Relaxed surfaces of BiIn2O3F3 (P21/c)

Miller indices refer to the conventional cell with roughly a = 5.5 Å, b = 15.8 Å, c = 5.6 Å, beta = 97.4°. A slab's termination, or an adsorbate's site, needn't be the most stable one. Unless it was free, the lattice is the bulk crystal's, which may come from another functional.

A (131) slab (16 Bi, 48 F, 32 In and 48 O atoms), relaxed in r2SCAN+rVV10:
144
Lattice="8.2972 0 0 3.9384 19.2097 0 0 0 25.5937" pbc="T T F"
F 4.388 17.437 7.055
F 4.866 11.686 7.224
F 9.043 14.721 7.292
O 6.072 8.451 7.42
F 2.121 7.869 7.545
F 1.393 2.231 7.573
O 4.365 5.22 7.555
O 7.921 11.796 7.578
O 6.431 2.271 7.659
F 9.225 5.001 7.823
O 5.822 14.727 7.754
O 8.017 17.867 7.865
Bi 7.844 9.706 8.104
Bi 5.883 0.156 8.167
Bi 4.321 9.581 8.232
Bi 6.212 19.007 8.207
In 5.953 6.505 8.314
F 10.531 11.145 8.322
In 6.221 12.774 8.348
In 8.138 3.233 8.383
In 2.652 6.1 8.406
In 7.569 15.817 8.37
In 4.203 15.872 8.412
In 4.809 3.381 8.456
In 9.499 12.934 8.478
F 3.018 14.076 8.611
O 4.138 1.34 8.755
F 10.669 16.898 8.794
F 7.847 7.186 8.983
O 6.557 4.614 9.114
O 4.298 7.435 9.214
O 5.831 17.042 9.185
F 8.138 0.637 9.323
O 6.144 10.491 9.282
O 7.811 13.848 9.429
F 2.915 3.974 9.451
F 4.965 12.762 10.148
F 8.802 9.92 10.222
O 2.371 0.058 10.444
F 5.776 0.161 10.414
O 2.062 6.451 10.44
F 8.287 16.272 10.354
O 8.542 3.186 10.453
O 3.816 9.737 10.52
O 10.019 12.664 10.636
F 5.232 2.898 10.712
O 3.979 15.744 10.696
In 4.023 1.152 11.178
In 6.816 4.309 11.248
F 6.148 6.354 11.194
Bi 10.499 17.024 11.244
In 0.642 1.211 11.258
Bi 8.493 7.513 11.292
Bi 3.838 7.6 11.325
In 3.449 13.782 11.344
Bi 5.889 17.162 11.322
In 1.936 4.324 11.365
In 10.426 10.736 11.391
In 5.506 10.844 11.385
In 8.313 13.852 11.452
F 7.273 11.962 11.691
F 6.376 14.683 11.712
F 3.874 4.976 11.818
F 6.252 8.882 11.816
O 4.106 18.451 11.939
O 2.389 2.328 11.966
O 8.543 5.409 12.048
O 10.017 15 12.058
F 8.126 18.081 12.237
O 1.944 8.756 12.274
O 3.78 11.831 12.336
F 7.228 1.864 12.382
F 9.367 11.193 13.211
O 4.517 1.226 13.258
O 6.353 4.3 13.32
F 4.109 14.186 13.356
O 8.051 7.648 13.545
O 10.516 17.267 13.536
O 5.908 10.729 13.628
O 8.129 13.815 13.655
F 2.046 4.175 13.778
F 4.423 8.081 13.776
F 1.024 1.094 13.903
F 5.86 17.584 13.882
In 3.922 18.415 14.142
In 2.792 2.213 14.209
In 6.169 2.321 14.203
In 6.361 8.732 14.228
Bi 4.46 5.457 14.269
Bi 8.102 5.544 14.302
In 9.778 8.748 14.346
In 7.655 11.846 14.335
Bi 6.347 15.104 14.272
Bi 10.034 15.242 14.349
In 8.786 18.485 14.25
F 2.149 6.703 14.4
In 4.275 11.904 14.416
F 3.065 10.159 14.882
O 8.257 16.522 14.898
O 6.575 0.392 14.957
O 4.482 3.32 15.073
O 8.052 9.871 15.14
O 5.926 12.998 15.149
O 6.236 6.605 15.154
F 10.818 12.896 15.18
F 3.948 15.995 15.24
F 3.333 0.295 15.446
F 7.793 3.137 15.372
F 5.383 9.083 16.143
O 4.425 18.418 16.165
O 2.153 2.565 16.311
F 8.456 12.42 16.271
O 3.999 5.622 16.379
O 6.405 15.225 16.409
O 1.74 8.443 16.479
F 8.747 5.871 16.611
O 4.159 11.717 16.838
F 9.864 15.369 16.8
F 9.218 18.19 16.982
In 7.096 0.123 17.116
In 3.488 9.675 17.137
In 2.076 0.283 17.246
In 5.645 6.957 17.188
In 8.456 9.823 17.21
In 4.667 16.45 17.224
In 8.033 16.395 17.182
F 6.064 1.912 17.272
In 2.345 6.552 17.28
Bi 3.977 3.476 17.362
Bi 10.711 12.9 17.427
Bi 6.024 13.259 17.387
Bi 8.751 3.351 17.49
O 4.219 14.399 17.729
F 7.369 8.056 17.77
O 6.414 17.539 17.84
O 10.163 10.786 17.934
O 0.376 1.261 18.016
F 6.176 5.188 18.049
O 3.932 7.837 18.038
F 6.905 10.826 18.021
O 2.225 4.605 18.174
F 11.49 17.545 18.301
F 3.431 1.371 18.37
F 7.848 14.829 18.539

A (131) slab (16 Bi, 48 F, 32 In and 48 O atoms), relaxed in r2SCAN+rVV10:
144
Lattice="8.2972 0 0 3.9384 19.2097 0 0 0 27.2279" pbc="T T F"
F 3.595 10.138 7.451
F 0.581 0.726 8.043
F 4.809 3.757 8.151
O 4.059 13.49 8.234
O 5.771 16.684 8.212
O 3.696 0.796 8.368
F 10.127 16.138 8.392
O 1.622 3.705 8.494
O 6.195 10.505 8.494
F 9.417 10.521 8.598
F 8.932 13.281 8.594
O 3.924 6.929 8.762
In 4.354 11.511 8.834
Bi 7.538 17.895 8.915
Bi 2.301 8.321 9.008
Bi 4 17.789 9.031
Bi 5.751 8.455 9.086
In 5.651 14.71 9.078
F 6.264 0.121 9.24
In 1.994 1.738 9.16
In 3.336 4.879 9.167
In 7.81 11.573 9.23
In 10.677 14.33 9.19
In 5.219 1.922 9.322
F 6.842 6.011 9.261
F 7.056 3 9.415
In 8.368 4.658 9.424
O 1.568 6.098 9.839
F 7.521 15.452 9.792
O 3.966 9.552 9.859
O 6.227 12.864 9.906
O 4.016 15.644 10.005
F 7.871 8.846 10.148
O 5.836 18.742 10.072
F 2.706 12.223 10.215
O 3.527 2.862 10.261
F 0.729 1.84 10.955
F 4.108 5.26 11.134
F 8.428 18.162 11.065
O 10.066 14.645 11.219
O 2.114 8.323 11.264
O 8.247 11.421 11.286
O 11.811 17.947 11.305
F 5.628 8.378 11.38
O 5.743 1.682 11.478
O 8.042 4.667 11.546
F 5.016 11.137 11.725
Bi 1.728 6.254 12.04
In 3.801 9.432 12.04
Bi 6.33 6.057 12.08
In 8.674 9.451 12.072
In 9.959 12.549 12.133
In 6.507 12.559 12.053
F 5.842 14.579 12.081
Bi 8.191 15.729 12.122
Bi 3.536 15.793 12.123
In 7.481 2.736 12.211
In 10.111 18.922 12.17
In 5.212 19.026 12.182
In 4.056 2.874 12.285
F 2.937 1.057 12.545
F 5.984 17.093 12.567
F 2.196 3.81 12.652
O 8.193 7.43 12.703
F 3.558 13.24 12.682
O 10.418 10.575 12.793
O 5.772 4 12.947
O 8.271 13.618 12.869
F 3.926 7.084 13.024
O 7.842 0.808 13.112
O 9.939 16.948 13.06
F 7.042 10.04 13.3
F 5.053 0.215 13.928
O 4.254 9.447 14.116
F 8.169 3.171 14.204
O 6.095 12.517 14.168
O 6.324 6.255 14.28
O 7.763 15.846 14.359
O 5.616 18.889 14.435
O 3.903 2.824 14.525
F 4.179 16.225 14.546
F 1.602 6.445 14.576
F 9.159 9.198 14.683
F 10.05 12.371 14.661
In 8.039 7.381 14.943
In 4.615 7.519 15.017
In 2.524 10.439 15.046
Bi 5.766 4.198 15.148
In 5.923 10.542 15.058
Bi 4.201 13.672 15.105
Bi 7.843 13.736 15.106
F 10.192 14.886 15.147
In 6.075 16.915 15.095
In 3.422 0.804 15.156
In 8.294 0.823 15.188
Bi 2.071 4 15.188
In 9.527 16.906 15.175
F 11.018 18.327 15.503
O 4.054 5.587 15.682
F 6.468 1.876 15.848
O 6.353 8.573 15.75
O 4.223 11.518 15.923
O 7.787 18.044 15.942
O 1.684 1.932 15.964
O 5.968 14.819 16.009
F 7.987 4.995 16.093
F 7.606 11.303 16.163
F 3.069 8.415 16.273
O 8.568 7.393 16.967
F 5.031 17.241 17.013
F 4.225 1.409 17.08
O 10.198 10.722 17.156
O 3.721 13.821 17.223
O 9.807 16.601 17.321
O 8.13 0.702 17.369
O 2.23 4.157 17.389
F 8.513 14.013 17.436
In 3.727 5.597 17.804
F 5.04 7.255 17.812
In 6.877 8.333 17.906
F 5.254 4.244 17.967
F 5.832 10.134 17.988
In 5.357 15.135 18.038
In 8.224 17.892 17.998
Bi 6.345 1.8 18.142
In 8.76 5.376 18.061
In 1.804 8.517 18.068
In 10.383 14.755 18.15
Bi 1.497 1.934 18.22
Bi 3.737 11.675 18.197
Bi 8.496 11.569 18.312
In 11.68 17.954 18.394
O 8.171 3.326 18.466
F 7.102 16.184 18.634
F 6.617 18.944 18.63
O 2.176 6.55 18.734
O 9.839 18.96 18.734
F 5.907 13.326 18.836
O 8.4 9.459 18.86
O 10.263 12.781 19.016
O 3.677 15.974 18.994
F 7.286 6.498 19.077
F 3.218 9.529 19.185
F 0.203 0.117 19.777

A (011) slab (8 Bi, 24 F, 16 In and 24 O atoms), relaxed in r2SCAN+rVV10:
72
Lattice="5.456 0 0 -0.7466 16.7687 0 0 0 25.6282" pbc="T T F"
F 2.124 16.661 7.197
F 0.309 8.56 7.293
F 2.456 5.487 8.247
F 3.835 2.459 8.345
In 2.128 1.257 8.449
F 0.148 14.11 8.393
In 0.979 9.817 8.691
O 0.991 2.854 8.973
Bi 4.029 7.07 9.036
O -0.336 11.319 9.015
Bi 3.65 15.412 9.042
O 0.539 0.17 9.443
O 2.562 8.769 9.541
F 2.254 11.527 9.581
In 1.694 4.529 9.936
O 3.343 0.361 10.012
O -0.278 8.737 10.135
In 0.524 12.94 10.09
In 4.906 2.004 10.173
O 0.239 6.086 10.32
In 3.889 10.412 10.498
O 2.045 14.348 10.563
F 3.437 3.512 10.755
O 3.008 6.172 10.769
O 4.699 14.67 10.84
Bi 1.291 7.747 11.378
Bi 0.879 16.168 11.352
O 0.498 3.636 11.526
O 4.671 12.03 11.627
In 4.508 5.133 12.017
F 2.601 9.86 12.042
F 5.195 1.108 12.073
In 3.419 13.714 12.23
F 1.757 12.355 12.361
F 2.42 1.545 12.476
F 4.87 7.095 12.794
F -0.161 9.674 12.834
F 2.29 15.224 13.152
F 2.952 4.413 13.267
In 1.29 3.055 13.398
F 2.109 6.909 13.586
In 0.201 11.635 13.611
F -0.485 15.661 13.555
O 0.039 4.739 14.001
O 4.212 13.133 14.102
Bi 3.83 0.601 14.276
Bi 3.418 9.022 14.25
O 0.01 2.099 14.788
O 1.701 10.597 14.859
F 1.273 13.257 14.873
O 2.665 2.421 15.065
In 0.821 6.356 15.131
O 4.471 10.683 15.308
In 4.185 3.829 15.538
O 4.987 8.032 15.493
In -0.196 14.765 15.455
O 1.366 16.407 15.616
In 3.016 12.24 15.692
F 2.455 5.242 16.048
O 2.147 8 16.087
O 4.171 16.598 16.186
Bi 1.06 1.356 16.586
O 5.046 5.449 16.613
Bi 0.681 9.699 16.593
O 3.719 13.915 16.655
In 3.731 6.952 16.937
F 4.562 2.659 17.235
In 2.581 15.511 17.179
F 0.875 14.31 17.283
F 2.253 11.282 17.381
F 4.401 8.208 18.335
F 2.585 0.108 18.431

A (001) slab (8 Bi, 24 F, 16 In and 24 O atoms), relaxed in r2SCAN+rVV10:
72
Lattice="5.456 0 0 0 15.8372 0 0 0 27.885" pbc="T T F"
F 2.775 1.53 7.317
F 0.624 13.892 7.474
Bi 4.435 15.811 8.673
In 2.187 2.656 8.876
F 3.97 3.691 8.98
In 1.339 13.113 9.177
O 0.639 1.303 9.53
O 2.932 14.333 9.646
O 1.049 4.018 9.846
F 2.787 6.45 9.947
O 0.031 11.802 9.981
O 3.428 1.296 10.08
O 0.069 14.61 10.183
F 0.616 8.977 10.316
F 2.625 11.767 10.603
In 4.963 2.856 10.729
Bi 1.662 0.074 11.143
In 4.241 13.144 11.083
In 1.685 5.333 11.309
Bi 4.014 8.003 11.253
In 0.915 10.658 11.548
F 3.444 4.06 11.681
O 0.162 6.658 12.129
F 5.335 1.338 12.215
O 2.458 9.459 12.428
F 3.044 14.232 12.386
O 0.482 3.94 12.509
O 2.93 6.569 12.644
F 2.51 1.702 12.738
O 5.065 12.038 12.686
O 5.119 9.282 12.816
F 0.328 14.674 13.015
In 4.467 5.201 13.457
F 2.134 11.946 13.482
Bi 1.262 7.973 13.651
In 3.828 10.651 13.802
In 1.254 2.733 14.083
Bi 3.82 0.054 14.234
F 2.949 4.028 14.403
In 0.616 13.119 14.428
F 4.754 6.755 14.87
O 5.419 1.364 15.069
F 2.572 9.621 15.147
O 0.018 4.12 15.199
O 2.153 14.487 15.241
O 4.601 11.859 15.376
O 2.624 1.54 15.457
F 2.039 6.313 15.499
F 5.203 9.257 15.67
O 4.921 14.577 15.756
F 1.638 11.978 16.204
In 4.167 2.739 16.337
Bi 1.068 0.085 16.632
In 3.397 13.251 16.576
Bi 3.42 7.992 16.742
In 0.842 5.225 16.802
In 0.119 10.775 17.156
F 2.457 3.848 17.282
F 4.467 1.059 17.569
O 5.014 6.692 17.702
O 1.655 9.214 17.805
O 5.052 3.884 17.904
F 2.295 14.368 17.938
O 4.034 11.937 18.039
O 2.15 6.415 18.238
O 4.443 9.222 18.355
In 3.744 5.195 18.708
F 1.112 11.61 18.905
In 2.896 10.575 19.009
Bi 0.648 7.893 19.211
F 4.458 5.974 20.411
F 2.308 9.448 20.568

A (010) slab (4 Bi, 12 F, 8 In and 12 O atoms), relaxed in r2SCAN+rVV10:
36
Lattice="5.456 0 0 -0.7466 5.5111 0 0 0 30.2377" pbc="T T F"
Bi 1.133 3.93 7.592
F 0.749 0.169 8.314
O 5.029 2.988 8.565
F 2.612 5.237 8.568
O 2.18 2.652 8.847
In 0.633 1.641 9.911
In 3.613 3.835 9.887
O 4.416 5.487 10.966
F 2.213 0.95 11.164
F 1.924 3.815 11.217
O 4.815 2.723 11.328
In 3.925 1.125 12.429
In 0.321 4.46 12.387
F 2.811 2.558 13.493
O 5.279 0.166 13.745
O 1.82 5.379 13.663
F 0.067 3.08 13.951
Bi 1.354 1.198 15.081
Bi 3.355 4.313 15.157
F 4.642 2.431 16.287
O -0.569 5.345 16.493
O 2.89 0.132 16.575
F 1.898 2.953 16.745
In 0.784 4.387 17.809
In 4.389 1.051 17.851
O -0.106 2.788 18.91
F 2.786 1.696 19.021
F 2.496 4.561 19.073
O 0.294 0.024 19.271
In 4.077 3.871 20.327
In 1.096 1.676 20.351
O 2.529 2.859 21.391
F 2.098 0.274 21.669
O -0.32 2.524 21.673
F 3.96 5.342 21.923
Bi 3.576 1.581 22.646
